Relaxed crystal structures

LiCu9Fe10O20 (P2/m), relaxed in r2SCAN+U:
{"group": "P2/m", "cell": {"a": 5.267, "b": 15.254, "c": 5.958, "beta": 107.14}, "sites": [["Li", "1a", 0, 0, 0], ["Cu", "2i", 0, 0.2052, 0], ["Cu", "2i", 0, 0.3999, 0], ["Cu", "2j", 0.5, 0.1087, 0], ["Cu", "2j", 0.5, 0.2999, 0], ["Cu", "1e", 0.5, 0.5, 0], ["Fe", "1g", 0.5, 0, 0.5], ["Fe", "2l", 0.5, 0.1998, 0.5], ["Fe", "2l", 0.5, 0.4001, 0.5], ["Fe", "2k", 0, 0.0975, 0.5], ["Fe", "2k", 0, 0.3, 0.5], ["Fe", "1f", 0, 0.5, 0.5], ["O", "2m", 0.1121, 0, 0.3231], ["O", "4o", 0.1054, 0.2003, 0.3203], ["O", "4o", 0.1063, 0.4004, 0.3206], ["O", "4o", 0.6046, 0.1009, 0.3182], ["O", "4o", 0.6061, 0.3001, 0.3208], ["O", "2n", 0.6073, 0.5, 0.3206]]}
